Relaxed structures from a DFT study of an O vacancy near the interface of SiO2 on Si0.75Ge0.25(001) strained to Si

They can include metastable forms and reference structures, such as a clean host or a free molecule. Learned potentials proposed many of the starting structures, and made any amorphous part.

A periodic cell (Ge20H6O68Si113), relaxed in HSE06:
207
Lattice="10.8886 0 0 0 10.8886 0 0.5327 0.1803 30.2467" pbc="T T T"
O 2.825 8.185 0.164
O 8.32 2.716 0.262
Si 4.428 4.118 0.647
Si 1.669 7.09 0.608
Si 3.943 9.307 0.642
Si 1.309 1.253 0.686
Si 7.253 1.565 0.773
Si 9.45 3.767 0.848
Si 7.484 7.384 0.777
Si 9.184 9.113 0.753
Si 2.829 5.411 1.856
Si 5.597 8.199 1.947
Si 2.831 0.027 1.982
Si 8.341 5.524 1.982
Si 0.116 8.2 1.984
Si 5.695 2.771 2.07
Si 8.303 10.851 2.098
Si 0.049 2.566 2.163
Si 4.217 1.407 3.33
Si 1.504 4.052 3.304
Si 4.212 6.78 3.267
Si 7.011 4.158 3.408
Si 9.71 6.811 3.388
Si 1.48 9.554 3.361
Si 6.862 9.553 3.408
Si 9.611 1.278 3.531
Si 2.88 2.766 4.713
Si 2.882 8.178 4.665
Si 8.305 8.196 4.715
Ge 5.517 0.029 4.79
Si 8.319 2.767 4.79
Ge 0.153 5.405 4.757
Ge 5.541 5.455 4.751
Ge 0.129 10.826 4.85
Ge 1.54 6.84 6.134
Si 4.16 9.514 6.148
Ge 1.521 1.41 6.158
Ge 6.931 1.424 6.182
Si 4.19 4.091 6.161
Si 9.667 4.073 6.188
Ge 6.947 6.855 6.153
Si 9.61 9.489 6.2
Si 8.308 5.447 7.527
Si 2.874 5.462 7.549
Si 5.547 8.213 7.536
Si 11.005 8.169 7.535
Si 2.849 10.89 7.537
Si 11.017 2.744 7.567
Si 5.548 2.776 7.555
Si 8.296 10.904 7.553
Si 4.182 1.406 8.876
Si 9.635 1.395 8.924
Si 1.513 4.092 8.901
Si 6.948 4.106 8.905
Si 9.648 6.816 8.887
Si 4.203 6.855 8.918
Si 1.476 9.537 8.892
Si 6.916 9.558 8.901
Si 8.294 8.19 10.227
Si 2.882 2.767 10.277
Si 8.297 2.774 10.299
Ge 11.004 5.435 10.277
Ge 5.572 5.466 10.299
Si 2.846 8.228 10.282
Ge 5.523 10.937 10.273
Ge 10.996 10.89 10.304
Ge 1.529 1.411 11.693
Ge 6.882 1.447 11.711
Si 4.209 4.102 11.704
Si 9.648 4.103 11.708
Ge 1.509 6.825 11.688
Ge 6.967 6.869 11.709
Si 9.593 9.503 11.651
Si 4.153 9.604 11.688
Si 10.934 8.145 13.021
Si 5.535 8.274 13.005
Si 8.221 10.855 12.988
Si 11.039 2.778 13.056
Si 2.908 5.47 13.086
Si 8.33 5.471 13.103
Si 2.854 10.943 13.147
Si 5.522 2.815 13.167
Si 9.605 1.34 14.232
Si 1.417 9.474 14.332
Si 1.541 4.121 14.439
Si 4.246 6.935 14.396
Si 6.86 9.569 14.425
Si 6.958 4.176 14.495
Si 9.636 6.847 14.507
Si 4.163 1.468 14.578
Si 10.884 10.809 15.571
Si 8.369 2.7 15.671
Si 2.787 8.206 15.744
Ge 5.755 5.776 15.847
Si 8.242 8.257 15.795
Ge 11.086 5.492 15.857
Ge 5.568 10.96 15.906
Si 3 3.025 15.973
O 1.044 0.927 16.327
Si 10.054 3.674 16.963
Si 7.296 1.219 17.122
Si 4.184 4.661 17.107
Si 3.976 9.645 17.123
Si 9.393 9.808 17.052
Si 1.792 6.656 17.218
Si 0.774 2.059 17.453
O 2.283 2.669 17.462
Ge 6.953 7.189 17.507
O 8.357 10.958 17.619
O 3.009 5.664 17.687
H 3.057 10.566 17.846
H 9.598 4.045 18.315
O 10.001 9.018 18.349
O 6.811 2.089 18.41
O 5.029 4.057 18.359
O 1.121 7.305 18.566
Si 5.342 8.547 18.63
O 11.139 1.302 18.777
Si 6.325 3.462 19.107
O 7.555 4.525 19.195
O 9.61 6.531 19.292
Si 10.632 7.824 19.268
Si 8.036 6.077 19.416
O 5.966 9.801 19.501
O 4.729 7.512 19.76
Si 10.884 1.149 20.358
O 5.827 3.109 20.584
O 9.301 1.084 20.75
O 0.635 10.609 20.801
O 4.662 0.764 20.984
O 0.658 2.443 21.033
O 7.742 6.373 20.995
Si 5.619 10.36 20.984
O 3.244 2.912 21.219
Si 10.835 9.188 21.24
Si 4.715 2.316 21.432
Si 4.526 7.628 21.367
O 9.276 9.511 21.624
O 1.559 4.842 21.747
O 3.025 7.13 21.712
O 7.005 10.814 21.659
O 4.833 9.173 21.773
Si 8.592 10.968 21.819
Si 1.791 3.222 21.863
O 5.522 6.691 22.213
Si 7.014 6.124 22.422
Si 2.362 5.954 22.607
O 0.69 8.763 22.608
O 6.98 4.557 22.841
O 5.219 2.495 22.957
O 8.855 0.654 23.302
O 1.641 2.672 23.37
O 3.542 5.141 23.354
O 7.714 6.955 23.623
Si 6.249 3.442 23.77
O 1.424 6.596 23.755
Si 0.669 8.001 24.028
H 2.078 3.123 24.096
O 7.322 2.479 24.484
O 10.056 7.708 24.485
Si 8.162 1.113 24.681
O 5.4 4.231 24.904
Si 4.001 5.029 24.89
Si 8.61 7.211 24.944
O 1.392 8.842 25.193
O 7.197 10.792 25.192
O 4.171 6.502 25.507
O 2.806 4.173 25.58
O 9.364 1.435 25.709
O 8.752 5.81 25.754
O 7.987 8.364 25.908
O 5.457 8.809 25.973
H 2.878 10.65 26.096
Si 6.899 9.538 26.178
O 0.766 2.711 26.403
Si 2.119 9.464 26.503
Si 4.532 7.63 26.608
Si 10.162 2.233 26.854
Si 2.047 3.571 26.871
O 3.155 8.336 27.094
O 9.34 3.594 27.208
Si 8.963 5.177 27.227
O 3.105 2.621 27.633
O 1.026 9.912 27.623
O 5.274 4.157 27.665
O 6.923 10.169 27.677
O 1.629 4.803 27.817
O 5.336 6.835 27.784
O 5.373 1.449 27.984
O 7.578 5.378 28.03
O 10.168 6.007 27.952
O 10.351 1.172 28.069
Si 4.572 2.821 28.274
Si 6 5.457 28.332
Si 6.154 0.235 28.735
Si 11.066 10.75 28.723
Si 0.579 5.529 28.802
O 9.986 9.759 29.428
O 1.375 6.73 29.534
H 7.736 7.317 29.591
O 5.1 10.206 29.554
O 7.214 0.941 29.719
O 1.111 0.345 29.947
O 4.453 3.12 29.86
O 10.929 4.45 29.866
O 5.775 5.372 29.94
H 2.405 2.46 30.058

A periodic cell (Ge40H12O137Si226, charge +2), relaxed in HSE06:
415
Lattice="10.8886 10.8886 0 -10.8886 10.8886 0 0.5327 0.1803 30.2467" pbc="T T T"
O -8.064 8.201 0.182
O 2.829 8.194 0.166
O -2.549 2.703 0.272
O -2.555 13.602 0.278
Si 1.674 7.097 0.605
Si 3.951 9.312 0.638
Si -6.453 15.019 0.633
Si 4.419 15.003 0.649
Si 1.673 17.988 0.617
Si -6.943 9.322 0.651
Si -9.593 12.171 0.735
Si 1.286 12.171 0.725
Si -3.425 7.377 0.781
Si -1.734 9.11 0.754
Si 7.261 12.447 0.773
Si -3.627 12.454 0.783
Si -3.425 18.261 0.791
Si -1.734 19.992 0.772
Si -1.439 3.779 0.85
Si -1.441 14.672 0.858
Si 2.841 5.425 1.855
Si 2.835 16.31 1.862
Si -2.564 5.519 1.984
Si -5.297 8.205 1.956
Si 0.101 8.2 1.968
Si 5.59 8.203 1.961
Si -8.061 10.919 1.994
Si 2.829 10.919 1.973
Si -2.564 16.408 1.997
Si 0.102 19.087 1.984
Si -2.582 10.849 2.109
Si 8.302 10.849 2.112
Si 5.686 13.644 2.059
Si -5.203 13.654 2.06
Si 0.065 2.62 2.191
Si 0.066 13.509 2.189
Si 1.521 4.08 3.323
Si -6.677 6.783 3.268
Si 4.21 6.784 3.273
Si 1.477 9.547 3.342
Si -6.674 12.296 3.331
Si 4.212 12.288 3.324
Si 1.517 14.965 3.324
Si -3.89 4.144 3.399
Si -1.184 6.808 3.377
Si -9.414 9.547 3.356
Si -4.026 9.553 3.412
Si 6.859 9.553 3.417
Si -3.891 15.033 3.408
Si -1.185 17.695 3.389
Si -1.264 12.176 3.52
Si 9.621 12.177 3.524
Si -8.015 8.169 4.667
Si -2.589 8.185 4.711
Si 2.87 8.174 4.665
Si -8.01 13.649 4.72
Si 2.879 13.645 4.715
Ge -5.351 16.338 4.748
Ge 5.538 16.336 4.742
Si -2.59 19.075 4.719
Si -2.58 2.757 4.785
Ge 0.147 5.418 4.761
Ge 0.132 10.821 4.834
Ge -5.375 10.915 4.788
Ge 5.507 10.915 4.789
Si -2.575 13.642 4.786
Ge 0.15 16.299 4.763
Ge 0.126 21.711 4.841
Ge -3.944 6.837 6.143
Ge 1.533 6.84 6.141
Si -6.729 9.503 6.136
Si 4.153 9.508 6.14
Si 4.193 14.969 6.15
Ge 1.537 17.718 6.137
Si -1.226 4.064 6.174
Si -1.276 9.481 6.179
Ge -9.371 12.282 6.153
Ge -3.956 12.296 6.181
Ge 1.519 12.282 6.15
Ge 6.923 12.3 6.18
Si -1.221 14.948 6.176
Si -6.694 14.97 6.155
Ge -3.947 17.728 6.151
Si -1.278 20.369 6.189
Si -2.589 5.428 7.521
Si 2.868 5.442 7.54
Si -5.347 8.193 7.525
Si 0.105 8.169 7.535
Si 5.534 8.198 7.526
Si -8.042 10.867 7.529
Si -2.591 10.877 7.544
Si 2.842 10.876 7.537
Si 8.288 10.883 7.543
Si -5.342 13.647 7.548
Si -2.583 16.312 7.518
Si 2.872 16.328 7.542
Si 0.111 19.042 7.528
Si 0.119 2.727 7.553
Si 0.124 13.612 7.557
Si 5.537 13.652 7.551
Si 1.513 4.061 8.885
Si -1.242 6.794 8.871
Si 4.189 6.838 8.901
Si -3.967 9.523 8.886
Si 1.463 9.535 8.893
Si 6.909 9.535 8.887
Si -6.705 12.266 8.861
Si -1.256 12.259 8.911
Si 4.173 12.28 8.874
Si 9.625 12.263 8.905
Si -3.94 14.97 8.893
Si 1.514 14.952 8.889
Si 6.937 14.973 8.898
Si -1.246 17.682 8.872
Si 4.201 17.718 8.903
Si 1.476 20.397 8.877
Si -2.594 8.154 10.219
Si -2.607 19.046 10.211
Ge 0.115 5.407 10.253
Ge 5.559 5.44 10.271
Si 2.819 8.2 10.262
Ge -5.359 10.904 10.253
Ge 0.1 10.89 10.324
Ge 5.517 10.917 10.261
Si -8.013 13.613 10.261
Si -2.599 13.622 10.285
Si 2.87 13.634 10.288
Si 8.285 13.635 10.283
Ge 0.11 16.29 10.257
Ge 5.56 16.331 10.299
Si 2.845 19.082 10.267
Ge 0.099 21.748 10.273
Si -1.293 9.466 11.642
Si 9.581 9.479 11.621
Si 4.119 9.585 11.644
Si -1.235 4.062 11.672
Ge -3.905 6.814 11.697
Ge 1.5 6.787 11.672
Ge 6.944 6.841 11.681
Si -6.717 9.553 11.658
Ge -9.36 12.238 11.665
Ge -4.002 12.292 11.698
Ge 1.521 12.309 11.735
Ge 6.877 12.311 11.699
Si -6.681 14.95 11.669
Si -1.252 14.957 11.68
Si 4.201 14.956 11.714
Ge 1.502 17.676 11.663
Si 0.14 2.713 13.009
Si 0.035 8.095 13.013
Si -5.325 8.232 12.982
Si 5.485 8.243 12.951
Si -2.662 10.813 12.98
Si 8.214 10.823 12.972
Si 0.034 18.996 12.979
Si -2.543 5.406 13.088
Si 2.899 5.413 13.053
Si -8.024 10.874 13.109
Si 2.841 10.903 13.142
Si -5.373 13.659 13.136
Si 0.1 13.673 13.111
Si -2.6 16.29 13.055
Si 2.89 16.339 13.099
Si 5.527 13.673 13.177
Si 9.62 12.173 14.219
Si 4.235 6.882 14.345
Si 1.405 9.429 14.313
Si -1.296 12.17 14.258
Si 1.428 20.291 14.291
Si 1.532 4.034 14.378
Si -4.003 9.511 14.416
Si 6.775 9.568 14.354
Si -1.328 17.712 14.412
Si 4.303 17.757 14.367
Si -1.251 6.775 14.498
Si -6.716 12.285 14.525
Si -3.944 15.004 14.478
Si 1.532 15.019 14.506
Si 7.009 14.987 14.503
Si 4.153 12.32 14.56
Si 10.891 10.723 15.526
Si 0.007 10.755 15.591
Si 2.781 8.141 15.689
Si 8.116 8.197 15.666
Si -2.561 13.515 15.681
Si 8.395 13.484 15.711
Si 2.857 19.048 15.681
Ge 0.194 5.372 15.811
Ge -5.067 5.73 15.832
Ge 5.738 5.728 15.81
Si -2.623 8.202 15.802
Si 3.005 2.946 15.888
Ge -5.314 10.902 15.873
Ge 5.552 10.929 15.925
Si 2.997 13.859 15.981
Ge 0.011 16.479 16.007
O 1.075 11.774 16.309
O -9.853 11.648 16.39
Si 9.362 9.651 16.894
Si -0.79 3.56 16.988
Si 4.168 4.579 17.033
Si -0.867 14.464 16.969
Si 1.795 6.554 17.107
Si -6.912 9.612 17.103
Si 3.929 9.595 17.081
Si -1.478 9.746 17.084
Si -3.616 12.021 17.146
Si 4.305 15.418 17.064
Si 7.348 11.977 17.17
Si 2.021 17.47 17.185
O 2.337 2.564 17.395
Si 0.792 12.894 17.441
Si 0.841 1.949 17.457
Ge -3.939 7.172 17.523
Ge 6.902 7.157 17.467
O 2.29 13.526 17.473
O 3.003 5.578 17.625
O 8.417 10.795 17.629
O -2.534 10.889 17.634
O 3.143 16.432 17.681
H -7.863 10.517 17.798
H 3.004 10.504 17.81
O -0.86 19.499 18.026
Si -0.363 17.963 18.128
H -1.32 14.734 18.345
O 5.119 14.745 18.296
O -5.93 14.798 18.284
H -1.214 3.927 18.352
O 1.101 7.21 18.421
O -0.9 8.951 18.396
O -4.141 12.846 18.45
O 6.938 12.834 18.504
O 1.211 17.983 18.539
Si -5.537 8.572 18.631
Si 5.316 8.552 18.587
O 0.262 12.136 18.761
O 0.467 1.205 18.87
Si -4.648 14.245 19.073
Si 6.41 14.24 19.112
O -3.425 15.312 19.098
O -1.298 17.086 19.098
O -3.286 4.453 19.152
O -1.283 6.412 19.198
Si -0.252 7.674 19.16
Si -2.918 16.835 19.329
Si -2.855 6.013 19.394
O 5.923 9.855 19.406
O -4.978 9.88 19.47
O 4.757 7.543 19.759
O -6.134 7.556 19.783
Si 0.095 1.465 20.392
Si 0.023 12.157 20.356
O 0.156 8.158 20.645
O -5.132 14.012 20.578
O 5.905 13.993 20.611
O 9.417 12.097 20.729
O -1.557 12.135 20.753
O 0.586 2.896 20.859
Si 5.708 10.383 20.919
O 0.68 10.796 20.945
O 0.721 13.503 20.879
O -3.086 17.159 20.922
O -3.133 6.314 20.975
Si -5.27 10.453 20.961
O -6.299 11.698 21.03
O 4.776 11.677 21.06
O 3.314 13.83 21.246
O 3.184 2.992 21.263
O -9.971 11.177 21.292
Si -6.304 7.704 21.39
Si 4.621 7.682 21.37
O 7.187 10.751 21.462
Si 4.781 13.239 21.484
Si -6.236 13.258 21.469
O 1.626 5.126 21.644
Si 0.012 9.464 21.585
O -3.874 10.971 21.556
O 1.667 15.845 21.624
O 3.055 18.182 21.745
Si 1.754 3.518 21.8
O 3.1 7.369 21.783
O -5.966 9.239 21.792
O 5.05 9.191 21.783
O -1.576 9.736 21.787
Si -2.311 11.175 21.834
Si 8.635 11.217 21.841
Si 1.835 14.22 21.787
O 9.61 9.861 22.018
O 5.578 6.651 22.146
O -5.333 6.727 22.216
Si 0.266 20.957 22.179
Si -3.841 6.146 22.427
Si -3.823 16.966 22.367
Si 2.372 6.191 22.605
Si 2.376 16.955 22.55
O -3.88 15.421 22.849
O -3.893 4.594 22.903
O 0.72 9.214 23
O 5.264 13.44 23.013
O -5.721 13.454 22.988
O 1.058 20.124 23.209
O 1.41 2.946 23.268
O -2.15 11.822 23.293
O 8.705 11.928 23.263
O 1.561 13.707 23.285
O 3.484 5.301 23.366
O 3.505 16.177 23.385
O -3.116 17.838 23.538
O -3.125 6.995 23.6
O 1.318 17.58 23.607
O 1.391 6.799 23.715
Si -4.692 14.392 23.819
Si 6.221 14.431 23.866
H 1.863 3.293 24.044
H 1.99 14.112 24.044
Si 0.668 8.155 24.211
Si 0.709 18.882 24.294
O -0.868 18.755 24.381
O -0.839 7.773 24.557
O -3.703 13.434 24.648
Si -2.802 12.094 24.737
O 7.228 13.497 24.717
Si 8.087 12.139 24.756
Si 3.932 5.137 24.9
O -5.536 15.271 24.881
O 5.339 15.263 24.929
Si 3.924 16.024 24.93
Si -2.28 18.146 24.887
Si -2.283 7.24 24.964
O 7.197 10.832 25.136
O -3.702 10.808 25.174
O 2.754 4.216 25.538
O 1.38 8.778 25.493
O 4.061 6.583 25.584
O 2.736 15.115 25.553
O 4.041 17.475 25.607
O 9.365 12.33 25.717
O -1.576 12.36 25.749
O -2.055 16.775 25.719
O 1.337 19.326 25.674
O -2.16 5.827 25.759
O 7.965 8.407 25.829
O -2.931 8.378 25.92
O -5.441 8.83 25.977
O 5.451 8.838 25.956
H -8.13 10.495 26.012
Si 6.884 9.581 26.142
Si -4 9.567 26.18
H 2.884 10.689 26.173
O 0.79 2.679 26.382
O 0.764 13.585 26.396
Si -6.312 7.661 26.698
Si 4.541 7.684 26.67
Si -8.741 9.376 26.74
Si 2.167 9.519 26.691
Si 2.056 3.572 26.848
Si -0.703 2.237 26.865
Si -0.735 13.149 26.872
Si 2.034 14.465 26.861
O -1.506 3.609 27.189
Si -1.895 5.189 27.225
O -1.516 14.543 27.188
Si -1.885 16.124 27.202
O 3.245 8.435 27.276
O -7.594 8.404 27.358
O 6.936 10.212 27.634
O -7.739 13.521 27.562
O 3.134 13.529 27.572
O -5.571 15.061 27.65
O -3.968 10.194 27.675
O 5.32 15.039 27.672
O 1.636 4.77 27.827
O -5.443 6.824 27.779
O 5.388 6.859 27.785
O 1.104 10.008 27.808
O 1.624 15.674 27.834
O 1.112 20.845 27.825
O -0.679 6.026 27.916
O -0.683 16.949 27.932
O 5.368 12.341 28.001
O -5.5 12.358 27.996
O -3.278 16.317 27.983
O -3.252 5.344 28.076
O -0.555 12.102 28.1
O 10.359 12.062 28.076
Si -6.297 13.736 28.256
Si 4.576 13.721 28.269
Si -4.849 16.36 28.323
Si 6.057 16.323 28.354
Si -4.728 11.14 28.747
Si 6.167 11.13 28.733
Si 0.594 5.532 28.796
Si 0.12 10.802 28.814
Si 11.024 10.778 28.826
Si 0.587 16.436 28.807
O -0.974 9.765 29.422
O 9.922 9.757 29.437
O 1.405 6.725 29.518
O 5.135 10.187 29.547
O 1.404 17.628 29.526
H -3.177 7.316 29.596
O -5.782 10.222 29.564
H -3.166 18.201 29.604
O -3.658 11.837 29.723
O 7.238 11.832 29.706
O 4.404 14.035 29.847
O -6.473 14.054 29.832
O 0.02 4.472 29.858
O 0.011 15.377 29.866
O -5.07 16.254 29.93
H 2.393 2.394 30.004
H 2.37 13.281 29.985
O 5.795 16.246 29.954
O -9.941 11.271 30.12
O 0.922 11.274 30.128
